Relaxed point defects in RuMg3O4 (I-43m)

Each is one defect in a periodic cell, named by the atoms that it adds and removes. Nearby atoms may have rearranged, and its site needn't be the most stable one. Unless it was free, the lattice is the bulk crystal's, which may come from another functional.

One interstitial O atom (Mg48O65Ru16, charge -1, atomic moments summing to 1 μB), loosely relaxed in r2SCAN:
129
Lattice="-8.4818 -8.4818 0 -8.4818 0 -8.4818 0 -8.4818 -8.4818" pbc="T T T"
Ru -15.851 -15.858 -15.851
Mg -13.777 -13.763 -15.88
Mg -11.675 -11.655 -15.897
Ru -9.568 -9.568 -15.879
Mg -13.773 -15.902 -13.772
O -13.793 -13.861 -13.792
Mg -15.881 -13.764 -13.777
Ru -11.624 -13.802 -13.824
Mg -9.552 -11.653 -13.773
Ru -13.839 -11.639 -13.841
O -11.639 -11.599 -13.808
Mg -7.403 -9.552 -13.794
Mg -11.608 -9.469 -13.842
Mg -9.428 -7.427 -13.822
O -9.499 -9.549 -13.717
O -7.375 -7.409 -13.683
O -7.375 -9.552 -11.764
Mg -11.675 -15.9 -11.675
O -11.656 -13.857 -11.656
Mg -9.567 -13.762 -11.671
Mg -15.896 -11.654 -11.676
Mg -7.398 -11.681 -11.672
Mg -5.29 -9.543 -11.676
O -5.302 -7.482 -11.664
O -9.501 -7.412 -11.73
Mg -7.404 -7.41 -11.654
Mg -9.552 -5.308 -11.676
O -7.495 -5.289 -11.658
Ru -13.824 -13.803 -11.624
O -9.452 -11.67 -11.648
O -13.806 -11.602 -11.641
Ru -11.607 -11.634 -11.607
Mg -13.839 -9.468 -11.605
Mg -9.426 -9.534 -11.625
Mg -11.611 -7.496 -11.608
O -11.309 -9.659 -11.305
Ru -9.596 -15.858 -9.596
Mg -11.67 -13.762 -9.568
O -9.551 -13.706 -9.551
Mg -13.772 -11.654 -9.552
O -7.415 -11.737 -9.552
Mg -5.295 -11.682 -9.568
Ru -15.88 -9.566 -9.569
Ru -7.369 -9.585 -9.597
O -5.201 -9.553 -9.592
Mg -3.172 -9.553 -9.564
Ru -9.569 -7.395 -9.568
O -7.379 -7.379 -9.586
Mg -5.312 -7.409 -9.563
O -3.282 -7.409 -9.592
Mg -11.675 -5.309 -9.552
O -9.549 -5.229 -9.551
O -7.416 -3.25 -9.551
Mg -7.429 -13.795 -9.537
O -11.648 -11.671 -9.453
Mg -9.536 -11.648 -9.536
O -13.718 -9.55 -9.498
O -9.461 -9.548 -9.46
O -11.73 -7.413 -9.499
Mg -7.426 -5.299 -9.54
O -5.308 -5.287 -9.472
Mg -9.54 -3.18 -9.54
Mg -11.625 -9.535 -9.424
Mg -13.822 -7.427 -9.423
O -5.318 -11.672 -7.514
O -3.248 -9.55 -7.468
O -7.504 -9.547 -7.504
Mg -5.339 -9.534 -7.543
O -5.235 -7.411 -7.467
Mg -3.143 -7.427 -7.542
O -0.98 -7.415 -7.504
O -11.656 -5.29 -7.494
O -3.166 -5.29 -7.514
O -5.31 -3.191 -7.495
Mg -9.536 -13.796 -7.43
O -7.414 -13.705 -7.415
Mg -11.671 -11.681 -7.398
O -9.551 -11.739 -7.415
Mg -7.43 -11.648 -7.43
Mg -13.794 -9.552 -7.403
O -11.765 -9.553 -7.374
Ru -9.596 -9.587 -7.368
O -13.683 -7.408 -7.373
Mg -11.653 -7.41 -7.403
O -9.584 -7.383 -7.38
Ru -7.397 -7.394 -7.397
Mg -9.538 -5.301 -7.427
Mg -5.29 -5.307 -7.415
O -7.414 -5.228 -7.417
O -9.551 -3.252 -7.417
Mg -7.427 -3.179 -7.427
O -7.381 -1.098 -7.381
O -5.655 -9.666 -5.662
O -2.829 -7.3 -5.66
Mg -5.354 -7.49 -5.359
Ru -3.126 -5.325 -5.359
Mg -9.567 -11.68 -5.295
O -7.512 -11.672 -5.318
Mg -11.674 -9.542 -5.29
Mg -7.538 -9.534 -5.34
O -11.663 -7.481 -5.302
Mg -9.561 -7.41 -5.312
O -5.327 -5.36 -5.326
O -9.472 -5.288 -5.31
Mg -7.414 -5.308 -5.291
O -0.97 -5.291 -5.318
O -7.494 -3.192 -5.31
Ru -5.342 -3.158 -5.342
O -3.173 -3.101 -5.31
O -5.302 -0.998 -5.302
O -9.589 -9.552 -5.201
O -7.465 -7.413 -5.235
O -4.244 -8.485 -4.244
O -9.591 -7.409 -3.282
Mg -9.561 -9.552 -3.172
O -7.464 -9.55 -3.249
O -3.16 -5.36 -3.158
O -7.514 -5.291 -3.167
O -0.989 -3.191 -3.175
O -5.309 -3.104 -3.175
O -3.181 -0.998 -3.182
Mg -7.538 -7.426 -3.144
Ru -5.358 -5.326 -3.125
Ru -3.141 -3.158 -3.142
O -5.655 -7.301 -2.824
O -1.105 -1.1 -1.104
O -7.503 -7.413 -0.98
O -5.317 -5.291 -0.97
O -3.175 -3.192 -0.99

One interstitial Mg atom (Mg49O64Ru16, charge +2), loosely relaxed in r2SCAN:
129
Lattice="-8.4818 -8.4818 0 -8.4818 0 -8.4818 0 -8.4818 -8.4818" pbc="T T T"
Ru -9.932 -9.931 -16.882
Ru -15.754 -15.753 -15.878
Mg -13.769 -13.769 -15.877
Mg -11.731 -11.731 -15.878
Mg -8.882 -8.881 -15.232
Mg -13.743 -15.88 -13.764
O -13.812 -13.811 -13.797
Ru -11.619 -13.815 -13.811
Mg -15.881 -13.743 -13.764
Ru -13.815 -11.619 -13.811
O -11.641 -11.641 -13.777
Mg -9.556 -11.647 -13.747
Mg -11.648 -9.556 -13.748
O -7.459 -7.458 -13.739
Mg -7.212 -9.639 -13.619
O -9.526 -9.526 -13.612
Mg -9.64 -7.212 -13.619
Mg -11.678 -15.861 -11.684
Mg -9.559 -13.751 -11.669
Mg -15.861 -11.678 -11.684
Mg -13.75 -9.558 -11.669
O -7.387 -9.555 -11.684
Mg -5.292 -9.551 -11.661
O -9.555 -7.386 -11.685
Mg -9.552 -5.292 -11.661
O -7.498 -5.312 -11.651
Ru -13.82 -13.821 -11.612
O -11.645 -13.789 -11.631
O -9.46 -11.659 -11.631
Mg -7.418 -11.697 -11.63
O -13.789 -11.646 -11.632
Ru -11.617 -11.617 -11.606
O -11.659 -9.459 -11.631
Mg -9.53 -9.53 -11.611
O -5.312 -7.498 -11.65
Mg -11.696 -7.418 -11.631
Mg -7.422 -7.422 -11.635
Mg -3.395 -9.549 -9.704
Mg -9.549 -3.395 -9.704
Ru -7.403 -9.584 -9.555
Ru -9.582 -7.403 -9.558
O -3.249 -7.409 -9.56
O -7.408 -3.249 -9.56
Ru -9.59 -15.888 -9.522
Mg -11.69 -13.761 -9.541
O -9.57 -13.759 -9.517
Mg -7.432 -13.774 -9.52
Mg -13.761 -11.69 -9.541
O -11.658 -11.658 -9.453
Mg -9.547 -11.65 -9.529
O -7.431 -11.741 -9.538
Mg -5.339 -11.71 -9.539
Ru -15.888 -9.59 -9.521
O -13.758 -9.57 -9.517
O -9.578 -9.578 -9.549
Mg -11.65 -9.547 -9.53
O -5.29 -9.544 -9.548
Mg -13.774 -7.432 -9.52
O -11.741 -7.431 -9.538
O -7.396 -7.397 -9.546
Mg -5.328 -7.405 -9.517
Mg -11.71 -5.339 -9.539
O -9.543 -5.29 -9.549
Mg -7.405 -5.329 -9.518
O -5.31 -5.311 -9.455
O -5.325 -11.66 -7.489
O -11.66 -5.325 -7.488
O -3.188 -5.293 -7.483
O -5.294 -3.187 -7.483
Mg -9.556 -13.686 -7.387
O -7.421 -13.662 -7.395
Mg -11.669 -11.669 -7.41
O -9.548 -11.705 -7.417
Mg -7.423 -11.624 -7.421
Mg -13.687 -9.555 -7.387
Ru -9.569 -9.568 -7.385
O -3.245 -9.611 -7.378
O -11.705 -9.547 -7.418
O -7.389 -9.544 -7.375
Mg -5.311 -9.542 -7.409
O -13.663 -7.421 -7.395
Mg -11.624 -7.422 -7.421
O -9.544 -7.389 -7.377
Ru -7.371 -7.37 -7.36
O -5.207 -7.425 -7.407
Mg -3.165 -7.419 -7.414
Mg -9.543 -5.31 -7.41
Mg -5.295 -5.295 -7.399
O -7.426 -5.206 -7.408
O -9.612 -3.245 -7.378
Mg -7.419 -3.165 -7.414
O -1.05 -7.158 -7.298
O -7.159 -1.05 -7.297
Mg -9.535 -11.65 -5.316
O -7.488 -11.631 -5.3
Mg -11.65 -9.534 -5.316
O -9.519 -9.519 -5.263
Mg -7.389 -9.526 -5.306
O -5.29 -9.465 -5.296
O -11.632 -7.488 -5.3
O -3.185 -7.484 -5.287
Mg -9.526 -7.389 -5.307
Mg -5.293 -7.412 -5.284
O -9.465 -5.29 -5.296
Mg -7.413 -5.293 -5.284
O -5.322 -5.321 -5.31
Ru -3.15 -5.321 -5.328
O -0.984 -5.226 -5.258
O -7.485 -3.184 -5.286
Ru -5.321 -3.149 -5.328
O -3.138 -3.137 -5.326
O -5.226 -0.983 -5.258
O -7.417 -7.417 -5.197
Mg -9.568 -9.567 -3.357
O -7.366 -9.564 -3.181
O -9.564 -7.366 -3.182
Mg -7.411 -7.41 -3.166
O -0.975 -3.171 -3.209
O -3.171 -0.975 -3.209
O -5.315 -7.502 -3.148
O -7.502 -5.315 -3.148
Ru -5.347 -5.347 -3.125
O -3.165 -5.32 -3.144
O -5.32 -3.165 -3.145
Ru -3.147 -3.147 -3.148
O -0.807 -0.807 -1.515
O -7.407 -7.407 -1.058
O -5.342 -5.343 -0.967
O -3.268 -3.268 -1.021

One interstitial Mg atom (Mg49O64Ru16, charge +1, atomic moments summing to 0.9 μB), loosely relaxed in r2SCAN:
129
Lattice="-8.4818 -8.4818 0 -8.4818 0 -8.4818 0 -8.4818 -8.4818" pbc="T T T"
Ru -9.953 -9.949 -16.886
Ru -15.763 -15.763 -15.865
Mg -13.775 -13.774 -15.88
Mg -11.724 -11.723 -15.883
Mg -8.916 -8.916 -15.271
Mg -13.746 -15.879 -13.763
O -13.809 -13.809 -13.798
Ru -11.618 -13.813 -13.807
Mg -15.88 -13.746 -13.764
Ru -13.813 -11.618 -13.808
O -11.645 -11.644 -13.763
Mg -9.555 -11.645 -13.751
Mg -11.646 -9.555 -13.751
O -7.435 -7.434 -13.718
Mg -7.224 -9.623 -13.628
O -9.508 -9.508 -13.603
Mg -9.623 -7.224 -13.628
Mg -11.672 -15.861 -11.681
Mg -9.556 -13.751 -11.66
Mg -15.861 -11.672 -11.681
Mg -13.751 -9.556 -11.659
Mg -5.293 -9.551 -11.665
O -7.383 -9.55 -11.682
O -9.55 -7.383 -11.683
Mg -9.551 -5.292 -11.665
O -7.496 -5.311 -11.651
Ru -13.818 -13.818 -11.611
O -11.645 -13.785 -11.628
O -9.455 -11.651 -11.635
Mg -7.418 -11.694 -11.633
O -13.784 -11.646 -11.629
Ru -11.614 -11.614 -11.602
O -11.65 -9.455 -11.636
Mg -9.524 -9.525 -11.611
O -5.311 -7.496 -11.65
Mg -11.694 -7.417 -11.633
Mg -7.416 -7.416 -11.633
Mg -3.384 -9.553 -9.724
Mg -9.553 -3.383 -9.723
O -9.575 -9.575 -9.551
Ru -7.4 -9.579 -9.551
O -5.287 -9.545 -9.551
Ru -9.578 -7.401 -9.554
O -3.267 -7.402 -9.569
O -9.545 -5.286 -9.552
O -7.401 -3.267 -9.569
Ru -9.598 -15.862 -9.532
Mg -11.681 -13.764 -9.535
Mg -7.445 -13.785 -9.518
O -9.571 -13.708 -9.516
Mg -13.763 -11.681 -9.535
O -7.427 -11.738 -9.537
Mg -5.344 -11.717 -9.537
Mg -9.546 -11.647 -9.529
Ru -15.859 -9.598 -9.531
O -13.706 -9.571 -9.515
Mg -11.646 -9.546 -9.529
Mg -13.784 -7.445 -9.517
O -11.737 -7.427 -9.538
O -7.393 -7.393 -9.547
Mg -5.322 -7.404 -9.516
Mg -11.717 -5.344 -9.537
Mg -7.404 -5.323 -9.517
O -5.308 -5.308 -9.454
O -11.656 -11.656 -9.447
O -5.331 -11.667 -7.485
O -11.668 -5.33 -7.485
O -3.188 -5.296 -7.479
O -5.296 -3.188 -7.479
Mg -9.557 -13.692 -7.397
O -7.423 -13.663 -7.395
Mg -11.669 -11.668 -7.41
O -9.545 -11.701 -7.413
Mg -7.423 -11.626 -7.419
Mg -13.693 -9.557 -7.396
Ru -9.563 -9.562 -7.386
O -11.702 -9.545 -7.413
O -7.383 -9.546 -7.371
Mg -5.301 -9.545 -7.405
O -13.663 -7.423 -7.394
Mg -11.627 -7.422 -7.42
O -9.547 -7.382 -7.374
Ru -7.373 -7.372 -7.363
O -5.208 -7.422 -7.404
Mg -3.15 -7.446 -7.426
Mg -9.546 -5.3 -7.405
Mg -5.294 -5.294 -7.399
O -7.423 -5.207 -7.405
Mg -7.446 -3.149 -7.426
O -3.273 -9.615 -7.33
O -1.047 -7.159 -7.265
O -9.616 -3.271 -7.332
O -7.16 -1.047 -7.264
Mg -9.534 -11.653 -5.32
O -7.487 -11.634 -5.304
Mg -11.654 -9.533 -5.32
O -9.519 -9.519 -5.269
Mg -7.386 -9.524 -5.299
O -5.294 -9.463 -5.287
O -11.634 -7.487 -5.304
O -3.182 -7.479 -5.279
Mg -9.525 -7.385 -5.3
Mg -5.29 -7.412 -5.282
O -9.463 -5.293 -5.287
Mg -7.413 -5.289 -5.282
O -5.322 -5.321 -5.311
Ru -3.148 -5.32 -5.327
O -0.983 -5.228 -5.259
O -7.48 -3.182 -5.279
Ru -5.32 -3.148 -5.327
O -3.134 -3.133 -5.334
O -5.229 -0.982 -5.259
O -7.413 -7.412 -5.199
Mg -9.573 -9.573 -3.361
O -7.357 -9.567 -3.204
O -9.567 -7.358 -3.205
Mg -7.424 -7.424 -3.156
Ru -3.151 -3.151 -3.154
O -0.977 -3.185 -3.233
O -3.185 -0.977 -3.233
O -5.314 -7.5 -3.147
O -7.5 -5.314 -3.147
Ru -5.347 -5.347 -3.125
O -3.164 -5.325 -3.144
O -5.325 -3.164 -3.144
O -0.81 -0.812 -1.555
O -7.406 -7.407 -1.054
O -5.355 -5.356 -0.968
O -3.309 -3.309 -1.033

One interstitial Ru atom (Mg48O64Ru17, charge +2), loosely relaxed in r2SCAN:
129
Lattice="-8.4818 -8.4818 0 -8.4818 0 -8.4818 0 -8.4818 -8.4818" pbc="T T T"
Ru -15.651 -15.838 -15.856
Mg -13.69 -13.769 -15.881
Mg -11.678 -11.756 -15.882
Ru -9.61 -9.796 -15.855
Mg -9.613 -7.352 -13.876
Mg -15.879 -13.75 -13.761
O -13.778 -13.826 -13.787
Ru -11.605 -13.842 -13.788
O -11.621 -11.669 -13.787
Ru -13.804 -11.644 -13.808
Mg -11.697 -9.568 -13.762
Mg -7.397 -9.569 -13.782
O -9.564 -9.548 -13.801
O -7.418 -7.402 -13.801
Mg -13.707 -15.905 -13.749
Mg -9.542 -11.74 -13.749
O -7.418 -9.548 -11.757
O -9.533 -7.433 -11.796
Mg -11.737 -15.946 -11.684
Mg -9.499 -13.71 -11.684
Mg -15.893 -11.696 -11.695
Mg -7.385 -11.668 -11.667
O -9.451 -11.616 -11.682
Mg -13.751 -9.554 -11.695
Mg -5.297 -9.58 -11.667
O -11.638 -9.483 -11.674
Mg -9.525 -9.525 -11.682
O -5.35 -7.514 -11.682
Mg -11.645 -7.424 -11.708
Mg -7.441 -7.44 -11.683
Mg -9.542 -5.32 -11.708
O -7.483 -5.328 -11.675
Ru -13.824 -13.837 -11.618
O -13.799 -11.649 -11.617
Ru -11.611 -11.624 -11.618
O -11.612 -13.835 -11.536
Ru -10.12 -15.327 -9.593
Mg -7.303 -13.778 -9.569
O -9.289 -13.515 -9.584
Mg -5.26 -11.704 -9.561
Mg -9.483 -11.57 -9.551
Mg -3.188 -9.658 -9.567
Ru -15.841 -9.606 -9.61
O -9.562 -9.555 -9.566
Ru -7.377 -9.589 -9.586
O -13.734 -9.542 -9.559
O -3.452 -7.669 -9.584
Mg -5.398 -7.483 -9.551
Mg -13.637 -7.414 -9.59
O -11.685 -7.44 -9.57
Ru -9.562 -7.404 -9.612
O -7.412 -7.403 -9.566
Mg -11.632 -5.333 -9.559
O -9.526 -5.28 -9.569
Mg -9.552 -3.328 -9.59
O -7.424 -3.231 -9.558
Mg -11.909 -13.544 -9.507
O -7.336 -11.718 -9.544
Mg -13.821 -11.627 -9.542
O -11.671 -11.583 -9.468
O -5.247 -9.628 -9.545
Mg -11.63 -9.529 -9.548
Mg -7.439 -5.335 -9.548
O -5.387 -5.295 -9.469
Ru -0.391 -8.093 -8.382
O -5.28 -11.685 -7.479
O -11.62 -5.345 -7.463
O -3.347 -5.143 -7.506
O -5.34 -3.145 -7.506
O -7.34 -13.743 -7.389
Mg -9.491 -13.583 -7.397
O -9.514 -11.667 -7.409
Mg -11.69 -11.615 -7.398
Mg -7.373 -11.642 -7.43
Mg -13.728 -9.559 -7.405
Ru -9.566 -9.56 -7.373
O -7.386 -9.579 -7.406
Mg -5.322 -9.591 -7.429
O -3.222 -9.623 -7.39
O -11.713 -9.549 -7.412
O -5.3 -7.452 -7.408
Mg -3.384 -7.465 -7.396
O -13.563 -7.414 -7.383
Mg -11.586 -7.448 -7.41
O -9.562 -7.404 -7.408
Ru -7.407 -7.4 -7.373
O -1.603 -6.879 -7.392
Mg -9.518 -5.379 -7.41
O -7.419 -5.252 -7.411
Mg -5.355 -5.276 -7.398
O -9.551 -3.402 -7.383
Mg -7.408 -3.237 -7.405
O -7.316 -1.167 -7.373
Ru -3.163 -5.321 -5.364
O -7.474 -11.651 -5.312
Mg -9.539 -11.642 -5.276
Mg -11.647 -9.561 -5.284
Mg -7.427 -9.539 -5.308
O -5.314 -9.491 -5.312
O -11.624 -7.511 -5.272
O -3.229 -7.501 -5.308
Mg -9.531 -7.435 -5.255
Mg -5.324 -7.427 -5.276
O -9.454 -5.342 -5.271
Mg -7.405 -5.318 -5.285
O -5.334 -5.331 -5.321
O -0.983 -5.254 -5.308
O -7.497 -3.19 -5.308
O -3.153 -3.151 -5.322
Ru -5.34 -3.145 -5.343
O -5.293 -0.987 -5.307
O -9.53 -9.535 -5.199
O -7.431 -7.436 -5.199
O -7.407 -9.558 -3.218
O -5.262 -7.513 -3.207
Ru -5.305 -5.356 -3.154
O -3.127 -5.355 -3.173
O -7.452 -5.308 -3.195
O -5.304 -3.18 -3.177
Ru -3.128 -3.177 -3.153
O -0.971 -3.221 -3.207
O -3.175 -1.029 -3.193
Mg -9.555 -9.562 -3.142
O -9.583 -7.38 -3.128
Mg -7.403 -7.411 -3.143
O -7.083 -7.421 -1.121
O -1.062 -1.401 -1.12
O -5.232 -5.313 -0.982
O -3.17 -3.249 -0.981

One interstitial Ru atom (Mg48O64Ru17, charge +1, atomic moments summing to 0.9 μB), loosely relaxed in r2SCAN:
129
Lattice="-8.4818 -8.4818 0 -8.4818 0 -8.4818 0 -8.4818 -8.4818" pbc="T T T"
Ru -15.647 -15.828 -15.858
Mg -13.69 -13.78 -15.879
Mg -11.667 -11.757 -15.879
Ru -9.62 -9.799 -15.858
Mg -9.601 -7.364 -13.904
Mg -13.715 -15.908 -13.755
Mg -15.877 -13.758 -13.766
O -13.774 -13.825 -13.784
Ru -11.601 -13.846 -13.788
O -11.622 -11.673 -13.784
Mg -9.539 -11.732 -13.755
Ru -13.803 -11.645 -13.807
Mg -11.689 -9.57 -13.766
O -9.565 -9.559 -13.776
Mg -7.407 -9.558 -13.789
O -7.407 -7.401 -13.776
O -7.416 -9.549 -11.757
O -9.535 -7.431 -11.798
Mg -11.737 -15.951 -11.681
Mg -9.495 -13.71 -11.681
Mg -15.895 -11.694 -11.691
Mg -7.384 -11.669 -11.666
O -9.451 -11.616 -11.682
Mg -13.753 -9.552 -11.691
Mg -5.296 -9.581 -11.666
O -11.641 -9.482 -11.671
Mg -9.526 -9.524 -11.688
O -5.349 -7.515 -11.682
Mg -11.644 -7.422 -11.714
Mg -7.441 -7.439 -11.688
Mg -9.543 -5.321 -11.714
O -7.484 -5.325 -11.672
Ru -13.825 -13.837 -11.616
O -13.801 -11.647 -11.612
Ru -11.61 -11.623 -11.616
O -11.614 -13.833 -11.542
Ru -10.164 -15.283 -9.622
Mg -7.302 -13.788 -9.564
O -9.27 -13.498 -9.584
Mg -5.257 -11.708 -9.559
Mg -9.48 -11.567 -9.551
Mg -3.177 -9.662 -9.563
Ru -15.84 -9.607 -9.612
O -9.566 -9.554 -9.569
Ru -7.376 -9.589 -9.588
O -13.725 -9.538 -9.556
O -3.468 -7.693 -9.584
Mg -5.399 -7.486 -9.551
Mg -13.642 -7.417 -9.576
O -11.686 -7.441 -9.571
Ru -9.564 -7.402 -9.615
O -7.412 -7.4 -9.569
Mg -11.631 -5.335 -9.558
O -9.525 -5.279 -9.571
Mg -9.549 -3.323 -9.576
O -7.427 -3.241 -9.555
Mg -11.916 -13.533 -9.5
O -7.327 -11.716 -9.547
Mg -13.828 -11.619 -9.536
O -11.673 -11.575 -9.465
O -5.25 -9.638 -9.548
Mg -11.633 -9.526 -9.546
Mg -7.44 -5.332 -9.546
O -5.391 -5.293 -9.466
Ru -0.42 -8.064 -8.399
O -5.275 -11.691 -7.476
O -11.618 -5.348 -7.465
O -3.358 -5.129 -7.506
O -5.347 -3.137 -7.504
O -7.333 -13.718 -7.389
Mg -9.477 -13.584 -7.408
O -9.513 -11.667 -7.407
Mg -11.694 -11.614 -7.393
Mg -7.369 -11.646 -7.431
O -11.714 -9.553 -7.408
Ru -9.567 -9.561 -7.372
O -7.382 -9.583 -7.404
Mg -5.318 -9.596 -7.431
O -3.248 -9.631 -7.389
Mg -13.737 -9.546 -7.403
O -5.299 -7.452 -7.407
Mg -3.382 -7.483 -7.408
O -13.538 -7.42 -7.369
Mg -11.582 -7.45 -7.406
O -9.561 -7.405 -7.405
Ru -7.404 -7.399 -7.372
O -1.62 -6.863 -7.412
Mg -9.516 -5.383 -7.406
O -7.414 -5.252 -7.408
Mg -5.354 -5.272 -7.393
O -9.546 -3.427 -7.37
Mg -7.42 -3.228 -7.403
O -7.324 -1.16 -7.373
Ru -3.157 -5.327 -5.367
O -7.473 -11.652 -5.31
Mg -9.539 -11.647 -5.277
Mg -11.648 -9.562 -5.283
Mg -7.424 -9.541 -5.307
O -5.314 -9.492 -5.309
O -11.621 -7.516 -5.268
O -3.227 -7.51 -5.313
Mg -9.53 -7.435 -5.253
Mg -5.318 -7.427 -5.276
O -9.45 -5.344 -5.267
Mg -7.404 -5.317 -5.283
O -5.335 -5.333 -5.318
O -0.973 -5.257 -5.314
O -7.493 -3.19 -5.303
Ru -5.339 -3.145 -5.342
O -3.151 -3.149 -5.318
O -5.293 -0.99 -5.303
O -9.528 -9.539 -5.2
O -7.426 -7.438 -5.2
O -7.405 -9.561 -3.226
O -5.258 -7.513 -3.208
O -9.583 -7.381 -3.152
O -3.128 -5.355 -3.169
O -7.453 -5.307 -3.198
O -5.303 -3.181 -3.175
O -0.97 -3.225 -3.208
O -3.176 -1.03 -3.197
Mg -9.553 -9.556 -3.143
Mg -7.409 -7.412 -3.143
Ru -5.306 -5.359 -3.148
Ru -3.125 -3.177 -3.147
O -7.088 -7.426 -1.142
O -1.058 -1.396 -1.141
O -5.229 -5.316 -0.975
O -3.167 -3.253 -0.975

O in place of one Mg atom (Mg47O65Ru16, charge -2, atomic moments summing to 1.9 μB), loosely relaxed in r2SCAN:
128
Lattice="-8.4818 -8.4818 0 -8.4818 0 -8.4818 0 -8.4818 -8.4818" pbc="T T T"
Mg -11.609 -11.655 -15.957
Ru -15.946 -15.901 -15.908
Ru -9.545 -9.554 -15.866
O -14.52 -13.366 -15.389
Ru -13.53 -12.317 -14.342
Mg -15.93 -13.796 -13.976
Mg -13.821 -15.935 -13.891
Ru -11.575 -13.822 -13.823
O -11.508 -11.607 -13.771
Mg -9.499 -11.635 -13.778
Mg -11.706 -9.541 -13.775
Mg -7.422 -9.539 -13.786
Mg -9.56 -7.415 -13.79
O -9.54 -9.525 -13.709
O -7.439 -7.418 -13.744
O -13.565 -14.06 -13.409
Mg -15.828 -11.708 -11.757
Mg -11.679 -15.895 -11.666
O -11.627 -13.8 -11.654
Mg -9.545 -13.764 -11.66
O -9.455 -11.636 -11.662
Mg -13.772 -9.589 -11.694
O -7.415 -9.538 -11.741
O -9.548 -7.412 -11.734
Mg -7.418 -7.41 -11.675
Mg -9.535 -5.29 -11.665
O -7.465 -5.326 -11.66
Mg -7.4 -11.666 -11.635
Ru -11.627 -11.597 -11.623
O -11.644 -9.453 -11.647
Mg -9.534 -9.525 -11.646
Mg -5.293 -9.537 -11.648
O -5.313 -7.497 -11.641
Mg -11.685 -7.399 -11.639
Ru -13.792 -13.835 -11.504
O -13.791 -11.651 -11.502
Ru -9.614 -15.852 -9.6
Mg -11.731 -13.749 -9.565
O -9.685 -13.7 -9.629
Ru -15.862 -9.588 -9.589
O -9.578 -9.581 -9.566
Ru -7.379 -9.586 -9.572
O -13.713 -9.55 -9.556
O -5.224 -9.481 -9.585
Ru -9.583 -7.386 -9.576
O -7.401 -7.397 -9.574
O -3.28 -7.385 -9.554
O -9.522 -5.231 -9.566
Mg -9.508 -3.174 -9.562
Mg -7.391 -13.809 -9.509
O -7.417 -11.751 -9.521
Mg -9.551 -11.668 -9.525
Mg -5.278 -11.701 -9.497
Mg -13.804 -11.646 -9.513
O -11.689 -11.638 -9.461
Mg -11.671 -9.523 -9.528
Mg -3.181 -9.523 -9.535
Mg -13.811 -7.376 -9.467
O -11.743 -7.408 -9.531
Mg -5.324 -7.409 -9.54
Mg -11.723 -5.294 -9.476
Mg -7.428 -5.303 -9.54
O -7.425 -3.257 -9.542
O -5.361 -5.28 -9.365
O -7.927 -13.938 -7.614
O -5.167 -11.25 -7.588
Mg -9.765 -13.773 -7.454
O -11.439 -5.325 -7.466
Mg -9.472 -5.319 -7.451
O -3.26 -5.291 -7.493
O -5.311 -3.17 -7.47
Mg -7.337 -11.793 -7.432
O -9.61 -11.738 -7.429
Mg -11.691 -11.637 -7.412
Mg -13.784 -9.581 -7.437
Ru -9.588 -9.589 -7.378
O -11.743 -9.543 -7.405
O -7.433 -9.546 -7.411
O -3.172 -9.471 -7.417
Mg -5.309 -9.395 -7.39
O -13.793 -7.603 -7.432
Mg -11.731 -7.358 -7.433
O -9.541 -7.431 -7.408
Ru -7.385 -7.383 -7.38
O -5.226 -7.378 -7.409
Mg -3.207 -7.406 -7.421
O -1.174 -7.411 -7.41
Mg -5.328 -5.287 -7.394
O -7.421 -5.217 -7.4
O -9.503 -3.223 -7.423
Mg -7.418 -3.179 -7.425
O -7.351 -1.143 -7.376
O -5.346 -5.313 -5.379
Mg -9.552 -11.67 -5.316
O -7.559 -11.66 -5.347
Mg -7.36 -9.614 -5.329
Mg -11.657 -9.536 -5.299
O -5.289 -9.408 -5.291
O -11.625 -7.459 -5.324
Mg -9.503 -7.456 -5.328
O -3.182 -7.475 -5.283
Mg -5.303 -7.397 -5.257
O -9.448 -5.297 -5.327
Mg -7.405 -5.295 -5.279
Ru -3.164 -5.33 -5.334
O -1.028 -5.316 -5.268
O -7.485 -3.176 -5.285
Ru -5.341 -3.131 -5.327
O -3.165 -3.139 -5.325
O -5.294 -0.989 -5.265
O -9.553 -9.541 -5.224
O -7.417 -7.408 -5.224
O -7.412 -9.562 -3.261
O -9.547 -7.41 -3.272
Mg -9.518 -9.547 -3.182
Mg -7.416 -7.437 -3.175
O -7.504 -5.307 -3.166
Ru -5.343 -5.337 -3.181
O -0.971 -3.175 -3.176
O -3.159 -0.972 -3.179
O -5.315 -7.492 -3.145
O -3.15 -5.314 -3.147
O -5.319 -3.139 -3.137
Ru -3.129 -3.135 -3.142
O -7.433 -7.416 -1.107
O -5.303 -5.302 -1.113
O -1.086 -1.082 -1.091
O -3.131 -3.17 -1.006
